Relaxed structures from a DFT study of interstitial S at the 1/2⟨110⟩ edge dislocation in Rh (Fm-3m)

They can include metastable forms and reference structures, such as a clean host or a free molecule. Learned potentials proposed many of the starting structures, and made any amorphous part.

The defect in the dipole's cell (Rh744S), relaxed in PBEsol with the first 498 atoms held:
745
Lattice="41.6992 0 0 0.0692 26.1953 2.3156 0 0 9.2623" pbc="T T T"
Rh 16.78 1.034 0.742
Rh 14 1.176 0.719
Rh 0.006 1.285 0.7
Rh 11.214 1.309 0.691
Rh 2.791 1.379 0.671
Rh 5.601 1.407 0.656
Rh 8.422 1.389 0.664
Rh 22.491 7.32 0.716
Rh 25.157 7.276 0.715
Rh 19.832 7.403 0.717
Rh 33.156 7.396 0.716
Rh 17.188 7.516 0.725
Rh 35.806 7.503 0.72
Rh 38.43 7.634 0.739
Rh 14.578 7.658 0.751
Rh 12.017 7.824 0.811
Rh 41.007 7.792 0.788
Rh 1.848 7.905 0.868
Rh 4.384 7.889 0.949
Rh 9.481 7.899 0.9
Rh 6.939 7.875 0.963
Rh 7.033 3.547 1.344
Rh 12.718 3.399 1.441
Rh 1.308 3.503 1.411
Rh 9.903 3.521 1.391
Rh 4.162 3.551 1.354
Rh 18.252 3.119 1.499
Rh 15.493 3.253 1.474
Rh 40.213 3.371 1.452
Rh 21.224 9.548 1.485
Rh 23.859 9.484 1.477
Rh 26.498 9.463 1.474
Rh 29.138 9.481 1.477
Rh 31.776 9.541 1.483
Rh 18.597 9.649 1.496
Rh 34.407 9.638 1.492
Rh 15.987 9.783 1.515
Rh 37.022 9.764 1.509
Rh 13.395 9.936 1.548
Rh 39.62 9.91 1.537
Rh 21.361 16.123 1.467
Rh 18.775 16.253 1.508
Rh 16.181 16.405 1.539
Rh 0.509 10.043 1.577
Rh 3.093 10.103 1.615
Rh 5.663 10.103 1.632
Rh 8.229 10.099 1.623
Rh 10.809 10.058 1.59
Rh 13.569 16.535 1.557
Rh 39.457 16.518 1.558
Rh 0.388 16.619 1.567
Rh 10.941 16.633 1.568
Rh 3.026 16.684 1.574
Rh 5.665 16.708 1.577
Rh 8.304 16.691 1.575
Rh 5.607 5.671 1.94
Rh 2.731 5.662 2.002
Rh 8.459 5.662 1.965
Rh 11.401 5.601 2.108
Rh 16.992 5.339 2.244
Rh 14.24 5.472 2.208
Rh 38.702 5.452 2.223
Rh 41.498 5.583 2.156
Rh 22.575 11.704 2.241
Rh 25.194 11.664 2.229
Rh 27.812 11.662 2.229
Rh 30.432 11.698 2.241
Rh 7.062 25.436 2.25
Rh 19.714 5.225 2.262
Rh 19.958 11.789 2.258
Rh 33.052 11.78 2.257
Rh 17.351 11.916 2.278
Rh 35.662 11.901 2.276
Rh 38.263 12.043 2.299
Rh 14.754 12.065 2.305
Rh 12.157 12.201 2.336
Rh 40.862 12.181 2.328
Rh 17.592 18.531 2.305
Rh 14.976 18.669 2.328
Rh 1.667 18.846 2.336
Rh 12.33 18.779 2.334
Rh 40.704 18.763 2.335
Rh 4.334 18.893 2.336
Rh 7.002 18.897 2.336
Rh 9.669 18.858 2.336
Rh 18.145 25.012 2.33
Rh 15.367 25.154 2.306
Rh 12.598 25.284 2.283
Rh 40.458 25.262 2.287
Rh 1.52 25.368 2.266
Rh 4.286 25.429 2.251
Rh 9.834 25.385 2.261
Rh 1.765 12.274 2.36
Rh 4.365 12.309 2.383
Rh 6.959 12.308 2.386
Rh 9.555 12.281 2.368
Rh 15.391 1.105 3.046
Rh 12.607 1.247 3.021
Rh 40.314 1.221 3.028
Rh 1.398 1.339 3
Rh 4.191 1.401 2.976
Rh 7.014 1.404 2.972
Rh 9.82 1.358 2.991
Rh 23.824 7.293 3.031
Rh 21.16 7.357 3.032
Rh 34.484 7.447 3.033
Rh 18.507 7.456 3.035
Rh 15.878 7.583 3.05
Rh 37.122 7.566 3.042
Rh 21.312 13.932 3.018
Rh 23.912 13.874 2.99
Rh 34.305 14.039 3.05
Rh 18.166 0.966 3.069
Rh 13.291 7.742 3.093
Rh 39.725 7.71 3.074
Rh 0.58 7.864 3.14
Rh 18.713 14.05 3.051
Rh 16.117 14.2 3.079
Rh 36.904 14.182 3.078
Rh 13.514 14.338 3.102
Rh 39.507 14.319 3.099
Rh 0.423 14.427 3.116
Rh 10.9 14.44 3.12
Rh 3.044 14.491 3.131
Rh 5.663 14.512 3.139
Rh 8.281 14.496 3.134
Rh 16.527 20.783 3.133
Rh 13.798 20.905 3.111
Rh 0.26 20.987 3.099
Rh 11.084 21.003 3.098
Rh 2.967 21.057 3.092
Rh 5.671 21.086 3.089
Rh 8.376 21.067 3.091
Rh 3.115 7.908 3.229
Rh 10.748 7.88 3.169
Rh 5.66 7.875 3.282
Rh 8.213 7.888 3.255
Rh 2.727 3.541 3.696
Rh 5.598 3.55 3.658
Rh 8.47 3.543 3.677
Rh 11.318 3.47 3.736
Rh 19.627 3.06 3.824
Rh 16.875 3.184 3.803
Rh 14.108 3.325 3.774
Rh 38.828 3.302 3.783
Rh 41.604 3.441 3.75
Rh 22.541 9.511 3.796
Rh 25.179 9.468 3.791
Rh 27.818 9.467 3.79
Rh 30.457 9.506 3.795
Rh 19.909 9.594 3.805
Rh 33.093 9.586 3.803
Rh 17.29 9.713 3.82
Rh 35.717 9.698 3.815
Rh 38.323 9.835 3.837
Rh 14.689 9.859 3.846
Rh 20.069 16.18 3.804
Rh 17.48 16.331 3.841
Rh 1.567 23.199 3.843
Rh 9.782 23.215 3.841
Rh 4.304 23.256 3.836
Rh 7.043 23.263 3.835
Rh 12.102 10.006 3.884
Rh 40.914 9.983 3.872
Rh 1.802 10.084 3.913
Rh 4.38 10.106 3.942
Rh 6.945 10.101 3.946
Rh 9.517 10.087 3.924
Rh 14.877 16.474 3.865
Rh 38.149 16.457 3.866
Rh 12.256 16.589 3.879
Rh 40.77 16.573 3.879
Rh 1.706 16.656 3.886
Rh 4.346 16.701 3.892
Rh 6.985 16.704 3.892
Rh 9.623 16.667 3.887
Rh 18.038 22.864 3.904
Rh 15.274 23.003 3.876
Rh 12.524 23.124 3.856
Rh 40.526 23.104 3.858
Rh 9.921 5.642 4.338
Rh 4.181 5.672 4.271
Rh 7.027 5.668 4.258
Rh 1.252 5.631 4.398
Rh 15.623 5.404 4.545
Rh 12.839 5.542 4.488
Rh 40.089 5.519 4.515
Rh 26.503 11.659 4.543
Rh 21.071 5.178 4.583
Rh 18.355 5.279 4.57
Rh 37.33 5.388 4.554
Rh 21.266 11.741 4.565
Rh 23.885 11.679 4.55
Rh 29.122 11.675 4.55
Rh 31.743 11.733 4.564
Rh 18.653 11.848 4.583
Rh 34.359 11.836 4.581
Rh 16.052 11.989 4.606
Rh 36.964 11.971 4.602
Rh 13.456 12.138 4.636
Rh 39.562 12.115 4.629
Rh 18.882 18.449 4.597
Rh 16.289 18.604 4.635
Rh 13.655 18.728 4.648
Rh 39.378 18.711 4.65
Rh 16.755 25.083 4.633
Rh 13.981 25.221 4.61
Rh 0.14 25.319 4.592
Rh 11.216 25.34 4.587
Rh 2.901 25.405 4.573
Rh 5.673 25.44 4.565
Rh 8.449 25.417 4.569
Rh 0.464 12.235 4.659
Rh 10.856 12.248 4.668
Rh 3.066 12.298 4.689
Rh 5.662 12.311 4.703
Rh 8.256 12.3 4.695
Rh 0.334 18.808 4.651
Rh 11.001 18.823 4.651
Rh 3 18.874 4.652
Rh 5.669 18.9 4.652
Rh 8.336 18.883 4.652
Rh 0.006 1.285 5.331
Rh 11.214 1.309 5.322
Rh 2.791 1.379 5.302
Rh 5.601 1.407 5.287
Rh 8.422 1.389 5.295
Rh 22.491 7.32 5.347
Rh 25.157 7.276 5.346
Rh 19.832 7.403 5.348
Rh 33.156 7.396 5.347
Rh 22.613 13.896 5.318
Rh 20.012 13.984 5.35
Rh 16.78 1.034 5.373
Rh 14 1.176 5.35
Rh 17.188 7.516 5.356
Rh 35.806 7.503 5.351
Rh 38.43 7.634 5.37
Rh 14.578 7.658 5.382
Rh 12.017 7.824 5.443
Rh 41.007 7.792 5.419
Rh 17.415 14.124 5.381
Rh 35.604 14.11 5.38
Rh 14.817 14.272 5.407
Rh 38.204 14.253 5.405
Rh 12.208 14.394 5.427
Rh 40.813 14.378 5.423
Rh 1.733 14.465 5.44
Rh 9.59 14.474 5.443
Rh 15.16 20.847 5.436
Rh 40.603 20.94 5.42
Rh 1.614 21.026 5.41
Rh 9.729 21.04 5.409
Rh 12.44 20.958 5.419
Rh 4.32 21.077 5.406
Rh 7.023 21.083 5.405
Rh 1.848 7.905 5.5
Rh 9.481 7.899 5.531
Rh 4.354 14.506 5.452
Rh 6.972 14.509 5.454
Rh 17.906 20.715 5.468
Rh 4.384 7.889 5.58
Rh 6.939 7.875 5.594
Rh 1.308 3.503 6.042
Rh 7.033 3.547 5.975
Rh 9.903 3.521 6.022
Rh 4.162 3.551 5.985
Rh 18.252 3.119 6.13
Rh 15.493 3.252 6.105
Rh 12.718 3.399 6.072
Rh 40.213 3.371 6.083
Rh 21.224 9.548 6.116
Rh 23.859 9.484 6.108
Rh 26.498 9.463 6.105
Rh 29.138 9.481 6.108
Rh 31.776 9.541 6.114
Rh 18.597 9.649 6.127
Rh 34.407 9.638 6.123
Rh 15.987 9.783 6.147
Rh 37.022 9.764 6.14
Rh 21.361 16.123 6.098
Rh 18.775 16.253 6.139
Rh 5.673 23.266 6.15
Rh 13.395 9.936 6.179
Rh 39.62 9.91 6.169
Rh 0.509 10.043 6.208
Rh 3.093 10.103 6.246
Rh 10.809 10.058 6.221
Rh 16.181 16.405 6.17
Rh 13.569 16.535 6.188
Rh 39.457 16.518 6.189
Rh 0.388 16.619 6.198
Rh 10.941 16.633 6.199
Rh 3.026 16.684 6.205
Rh 5.665 16.708 6.208
Rh 8.304 16.691 6.206
Rh 16.654 22.935 6.205
Rh 13.897 23.066 6.181
Rh 0.198 23.155 6.166
Rh 2.935 23.233 6.154
Rh 8.413 23.245 6.153
Rh 11.152 23.174 6.163
Rh 5.663 10.103 6.263
Rh 8.229 10.099 6.254
Rh 2.731 5.662 6.633
Rh 5.607 5.671 6.571
Rh 8.459 5.662 6.597
Rh 11.401 5.601 6.739
Rh 14.24 5.472 6.839
Rh 41.498 5.583 6.787
Rh 19.714 5.225 6.893
Rh 16.992 5.339 6.875
Rh 38.702 5.452 6.854
Rh 22.575 11.704 6.872
Rh 25.194 11.664 6.86
Rh 27.812 11.662 6.861
Rh 30.432 11.698 6.872
Rh 19.958 11.789 6.889
Rh 33.052 11.78 6.888
Rh 17.351 11.916 6.909
Rh 35.662 11.901 6.907
Rh 38.263 12.043 6.93
Rh 14.754 12.065 6.936
Rh 17.592 18.531 6.936
Rh 15.367 25.154 6.937
Rh 12.598 25.284 6.914
Rh 40.458 25.262 6.919
Rh 1.52 25.368 6.897
Rh 4.286 25.429 6.883
Rh 7.062 25.436 6.881
Rh 9.834 25.385 6.892
Rh 12.157 12.201 6.967
Rh 40.862 12.181 6.959
Rh 1.765 12.274 6.991
Rh 4.365 12.309 7.014
Rh 6.959 12.308 7.017
Rh 9.555 12.281 6.999
Rh 14.976 18.669 6.959
Rh 1.667 18.846 6.967
Rh 12.33 18.779 6.965
Rh 40.704 18.763 6.967
Rh 4.334 18.893 6.967
Rh 7.002 18.897 6.967
Rh 9.669 18.858 6.967
Rh 18.145 25.012 6.961
Rh 1.398 1.339 7.631
Rh 4.191 1.401 7.607
Rh 7.014 1.404 7.603
Rh 9.82 1.358 7.622
Rh 21.312 13.932 7.649
Rh 23.912 13.874 7.621
Rh 18.166 0.966 7.7
Rh 15.391 1.105 7.677
Rh 12.607 1.247 7.652
Rh 40.314 1.221 7.659
Rh 23.824 7.293 7.662
Rh 21.16 7.357 7.663
Rh 34.484 7.447 7.663
Rh 18.507 7.456 7.666
Rh 15.878 7.583 7.681
Rh 37.122 7.566 7.673
Rh 13.291 7.742 7.723
Rh 39.725 7.71 7.705
Rh 34.305 14.039 7.682
Rh 18.713 14.05 7.682
Rh 16.117 14.2 7.711
Rh 36.904 14.182 7.709
Rh 13.514 14.338 7.733
Rh 39.507 14.319 7.73
Rh 0.423 14.427 7.747
Rh 13.798 20.905 7.742
Rh 0.26 20.987 7.73
Rh 11.084 21.003 7.729
Rh 2.967 21.057 7.723
Rh 5.671 21.086 7.721
Rh 8.376 21.067 7.722
Rh 0.58 7.864 7.771
Rh 10.748 7.88 7.8
Rh 10.9 14.44 7.751
Rh 3.044 14.491 7.762
Rh 5.663 14.512 7.77
Rh 8.281 14.496 7.765
Rh 16.527 20.783 7.764
Rh 3.115 7.909 7.86
Rh 5.66 7.875 7.913
Rh 8.213 7.888 7.885
Rh 2.727 3.541 8.327
Rh 5.598 3.55 8.288
Rh 8.47 3.543 8.308
Rh 16.874 3.183 8.434
Rh 14.108 3.325 8.405
Rh 38.828 3.302 8.414
Rh 41.604 3.441 8.381
Rh 11.318 3.469 8.366
Rh 22.541 9.511 8.427
Rh 25.179 9.468 8.421
Rh 27.818 9.467 8.421
Rh 30.457 9.506 8.426
Rh 19.909 9.594 8.436
Rh 33.093 9.586 8.434
Rh 35.717 9.698 8.446
Rh 20.069 16.18 8.434
Rh 19.627 3.06 8.455
Rh 17.29 9.713 8.451
Rh 38.323 9.835 8.468
Rh 14.689 9.859 8.477
Rh 12.102 10.006 8.515
Rh 40.914 9.983 8.503
Rh 1.802 10.084 8.544
Rh 17.48 16.331 8.471
Rh 14.877 16.474 8.496
Rh 38.149 16.457 8.497
Rh 12.256 16.589 8.51
Rh 40.77 16.573 8.51
Rh 1.706 16.656 8.517
Rh 4.346 16.701 8.523
Rh 6.985 16.704 8.523
Rh 9.623 16.667 8.518
Rh 18.038 22.864 8.535
Rh 15.274 23.003 8.507
Rh 12.524 23.124 8.487
Rh 40.526 23.104 8.489
Rh 1.567 23.199 8.474
Rh 9.782 23.215 8.472
Rh 4.304 23.256 8.467
Rh 7.043 23.263 8.466
Rh 4.38 10.106 8.573
Rh 6.945 10.101 8.577
Rh 9.517 10.087 8.555
Rh 4.181 5.672 8.902
Rh 7.027 5.668 8.889
Rh 1.251 5.631 9.029
Rh 9.921 5.642 8.969
Rh 12.839 5.542 9.119
Rh 40.089 5.519 9.145
Rh 21.071 5.178 9.214
Rh 18.355 5.279 9.201
Rh 15.623 5.404 9.176
Rh 37.33 5.388 9.185
Rh 21.266 11.741 9.196
Rh 23.885 11.679 9.181
Rh 26.503 11.659 9.174
Rh 29.122 11.675 9.181
Rh 31.743 11.733 9.195
Rh 18.653 11.848 9.214
Rh 34.359 11.836 9.212
Rh 16.052 11.989 9.237
Rh 36.964 11.971 9.233
Rh 18.882 18.449 9.228
Rh 13.981 25.221 9.241
Rh 0.14 25.319 9.223
Rh 11.216 25.34 9.218
Rh 2.901 25.405 9.204
Rh 5.673 25.44 9.196
Rh 8.449 25.417 9.2
Rh 13.456 12.138 9.266
Rh 39.562 12.115 9.259
Rh 0.464 12.235 9.29
Rh 10.856 12.248 9.299
Rh 3.066 12.298 9.32
Rh 5.662 12.311 9.334
Rh 8.256 12.3 9.326
Rh 16.289 18.604 9.266
Rh 13.655 18.728 9.279
Rh 39.378 18.711 9.28
Rh 0.334 18.808 9.282
Rh 11.001 18.823 9.282
Rh 3 18.874 9.282
Rh 5.669 18.9 9.283
Rh 8.336 18.883 9.282
Rh 16.755 25.083 9.264
Rh 22.613 13.896 9.949
Rh 20.012 13.984 9.981
Rh 17.415 14.124 10.012
Rh 35.604 14.11 10.011
Rh 14.817 14.272 10.038
Rh 38.204 14.253 10.035
Rh 1.614 21.026 10.041
Rh 9.729 21.04 10.04
Rh 12.44 20.958 10.05
Rh 4.32 21.078 10.036
Rh 7.023 21.083 10.036
Rh 12.208 14.394 10.057
Rh 40.813 14.378 10.054
Rh 1.733 14.465 10.071
Rh 4.354 14.506 10.083
Rh 6.972 14.509 10.085
Rh 9.59 14.474 10.074
Rh 17.906 20.715 10.099
Rh 15.16 20.847 10.066
Rh 40.603 20.94 10.051
Rh 16.654 22.935 10.836
Rh 13.897 23.066 10.812
Rh 0.198 23.155 10.796
Rh 2.935 23.233 10.785
Rh 8.413 23.245 10.784
Rh 11.152 23.174 10.794
Rh 5.673 23.266 10.781
Rh 36.165 1.028 0.737
Rh 38.932 1.159 0.722
Rh 27.826 7.27 0.713
Rh 30.493 7.311 0.713
Rh 27.812 0.719 0.79
Rh 22.284 0.817 0.79
Rh 25.033 0.757 0.805
Rh 30.638 0.765 0.763
Rh 19.535 0.912 0.767
Rh 33.403 0.892 0.751
Rh 23.945 16.055 1.439
Rh 26.521 16.055 1.43
Rh 29.083 16.081 1.44
Rh 23.724 2.948 1.529
Rh 26.469 2.899 1.529
Rh 29.21 2.904 1.52
Rh 20.99 3.02 1.518
Rh 31.948 2.991 1.509
Rh 34.695 3.111 1.493
Rh 37.448 3.239 1.478
Rh 31.661 16.119 1.478
Rh 34.251 16.242 1.51
Rh 36.848 16.385 1.539
Rh 25.234 18.242 2.132
Rh 27.787 18.312 2.116
Rh 35.966 5.329 2.247
Rh 22.702 18.254 2.193
Rh 30.331 18.293 2.175
Rh 22.423 5.147 2.272
Rh 25.131 5.093 2.275
Rh 27.836 5.079 2.272
Rh 30.538 5.123 2.266
Rh 33.247 5.216 2.258
Rh 20.166 18.37 2.259
Rh 32.869 18.358 2.26
Rh 35.448 18.516 2.307
Rh 38.066 18.647 2.326
Rh 32.223 24.858 2.343
Rh 34.966 25.008 2.312
Rh 37.714 25.145 2.301
Rh 23.638 24.807 2.385
Rh 26.377 24.775 2.424
Rh 20.89 24.896 2.359
Rh 29.31 24.792 2.503
Rh 37.546 1.093 3.044
Rh 26.494 7.267 3.029
Rh 29.16 7.285 3.029
Rh 31.824 7.347 3.029
Rh 26.512 13.855 2.983
Rh 29.106 13.874 2.992
Rh 31.705 13.925 3.022
Rh 26.428 0.733 3.117
Rh 29.234 0.71 3.087
Rh 23.659 0.781 3.113
Rh 32.018 0.829 3.074
Rh 20.912 0.859 3.094
Rh 34.783 0.96 3.058
Rh 33.858 20.619 3.107
Rh 36.573 20.763 3.105
Rh 39.261 20.886 3.103
Rh 19.273 20.646 3.172
Rh 22.09 20.534 3.275
Rh 24.957 20.476 3.409
Rh 27.826 20.49 3.505
Rh 30.746 20.513 3.452
Rh 25.234 16.051 3.746
Rh 27.803 16.072 3.746
Rh 25.096 2.916 3.845
Rh 27.843 2.888 3.837
Rh 30.578 2.937 3.828
Rh 22.358 2.979 3.84
Rh 33.322 3.048 3.816
Rh 36.071 3.175 3.801
Rh 22.654 16.079 3.769
Rh 30.369 16.09 3.769
Rh 32.956 16.169 3.808
Rh 35.548 16.314 3.841
Rh 20.78 22.734 3.939
Rh 32.357 22.688 3.894
Rh 35.085 22.855 3.874
Rh 37.806 22.992 3.865
Rh 23.55 22.636 3.992
Rh 26.338 22.608 4.071
Rh 29.297 22.591 4.104
Rh 26.51 18.268 4.425
Rh 23.968 18.241 4.472
Rh 21.436 18.3 4.543
Rh 29.071 18.314 4.466
Rh 31.603 18.286 4.545
Rh 23.779 5.114 4.589
Rh 26.486 5.077 4.588
Rh 29.186 5.092 4.585
Rh 31.89 5.163 4.578
Rh 34.604 5.269 4.568
Rh 34.153 18.442 4.598
Rh 36.753 18.583 4.632
Rh 33.573 24.934 4.637
Rh 36.335 25.079 4.622
Rh 39.088 25.206 4.609
Rh 27.831 24.74 4.716
Rh 22.271 24.846 4.688
Rh 25.029 24.785 4.717
Rh 30.802 24.775 4.651
Rh 19.514 24.953 4.659
Rh 27.827 7.269 5.344
Rh 30.493 7.311 5.344
Rh 25.212 13.853 5.3
Rh 27.807 13.855 5.298
Rh 30.405 13.892 5.321
Rh 27.853 0.704 5.404
Rh 22.285 0.816 5.42
Rh 25.043 0.75 5.431
Rh 30.616 0.759 5.389
Rh 19.536 0.912 5.398
Rh 33.4 0.889 5.379
Rh 36.164 1.029 5.367
Rh 38.931 1.159 5.353
Rh 33.007 13.975 5.353
Rh 32.559 20.538 5.416
Rh 35.24 20.697 5.424
Rh 37.921 20.828 5.42
Rh 20.672 20.585 5.529
Rh 23.522 20.499 5.66
Rh 26.361 20.468 5.754
Rh 29.291 20.541 5.848
Rh 29.21 2.905 6.147
Rh 20.99 3.02 6.149
Rh 31.95 2.99 6.135
Rh 34.696 3.111 6.124
Rh 37.449 3.239 6.109
Rh 23.945 16.056 6.069
Rh 26.517 16.051 6.057
Rh 29.079 16.06 6.069
Rh 31.663 16.116 6.105
Rh 34.253 16.241 6.141
Rh 23.726 2.944 6.158
Rh 26.472 2.893 6.154
Rh 36.848 16.385 6.169
Rh 31.025 22.605 6.152
Rh 19.402 22.798 6.235
Rh 33.728 22.787 6.192
Rh 36.45 22.928 6.183
Rh 39.174 23.051 6.175
Rh 24.946 22.614 6.333
Rh 27.735 22.611 6.338
Rh 22.162 22.679 6.276
Rh 27.785 18.283 6.742
Rh 25.235 18.243 6.757
Rh 30.315 18.247 6.817
Rh 22.703 18.255 6.823
Rh 22.424 5.145 6.902
Rh 25.134 5.089 6.904
Rh 27.837 5.078 6.903
Rh 30.537 5.122 6.897
Rh 33.246 5.213 6.889
Rh 35.965 5.329 6.878
Rh 20.166 18.371 6.89
Rh 32.862 18.374 6.893
Rh 35.451 18.509 6.936
Rh 29.359 24.703 6.93
Rh 32.187 24.852 6.941
Rh 34.966 25.012 6.943
Rh 37.714 25.145 6.931
Rh 38.066 18.647 6.956
Rh 23.645 24.808 7.017
Rh 26.42 24.759 7.015
Rh 20.894 24.895 6.988
Rh 26.511 13.852 7.612
Rh 29.105 13.868 7.623
Rh 29.231 0.742 7.72
Rh 23.654 0.782 7.742
Rh 32.021 0.828 7.712
Rh 20.91 0.86 7.725
Rh 34.789 0.963 7.689
Rh 37.549 1.095 7.676
Rh 26.493 7.266 7.66
Rh 29.16 7.285 7.659
Rh 31.824 7.347 7.66
Rh 31.704 13.927 7.652
Rh 31.264 20.428 7.737
Rh 33.915 20.626 7.741
Rh 36.59 20.761 7.733
Rh 39.275 20.885 7.733
Rh 26.428 0.734 7.755
Rh 19.269 20.645 7.802
Rh 22.085 20.533 7.903
Rh 24.923 20.471 8.026
Rh 27.707 20.462 8.095
Rh 29.528 22.257 8.245
Rh 33.322 3.048 8.446
Rh 36.071 3.175 8.433
Rh 25.232 16.046 8.377
Rh 22.652 16.079 8.4
Rh 27.801 16.06 8.378
Rh 30.367 16.083 8.404
Rh 32.958 16.171 8.439
Rh 25.097 2.915 8.473
Rh 27.839 2.894 8.47
Rh 30.58 2.941 8.46
Rh 22.358 2.979 8.471
Rh 35.55 16.311 8.472
Rh 32.386 22.681 8.501
Rh 35.104 22.859 8.505
Rh 37.814 22.991 8.494
Rh 23.537 22.64 8.619
Rh 26.294 22.591 8.649
Rh 20.779 22.734 8.568
Rh 23.966 18.236 9.105
Rh 26.505 18.249 9.059
Rh 29.055 18.312 9.084
Rh 23.778 5.115 9.22
Rh 26.484 5.078 9.22
Rh 29.187 5.094 9.216
Rh 31.891 5.163 9.209
Rh 34.605 5.271 9.199
Rh 21.436 18.301 9.175
Rh 31.592 18.281 9.178
Rh 34.154 18.442 9.235
Rh 30.889 24.818 9.232
Rh 39.09 25.207 9.241
Rh 36.752 18.581 9.265
Rh 22.263 24.848 9.319
Rh 25.015 24.78 9.346
Rh 27.744 24.772 9.266
Rh 33.598 24.933 9.267
Rh 19.512 24.953 9.289
Rh 36.344 25.081 9.253
Rh 25.214 13.855 9.932
Rh 27.809 13.86 9.932
Rh 30.405 13.893 9.953
Rh 33.005 13.976 9.983
Rh 37.921 20.826 10.047
S 29.33 23.436 10.033
Rh 32.543 20.518 10.064
Rh 35.244 20.694 10.054
Rh 20.667 20.584 10.158
Rh 23.51 20.496 10.292
Rh 26.326 20.446 10.382
Rh 29.235 20.503 10.406
Rh 33.739 22.778 10.82
Rh 36.457 22.926 10.817
Rh 39.173 23.05 10.807
Rh 31.06 22.452 10.939
Rh 22.15 22.678 10.909
Rh 19.4 22.798 10.866
Rh 24.921 22.615 10.963
Rh 27.631 22.524 11.073
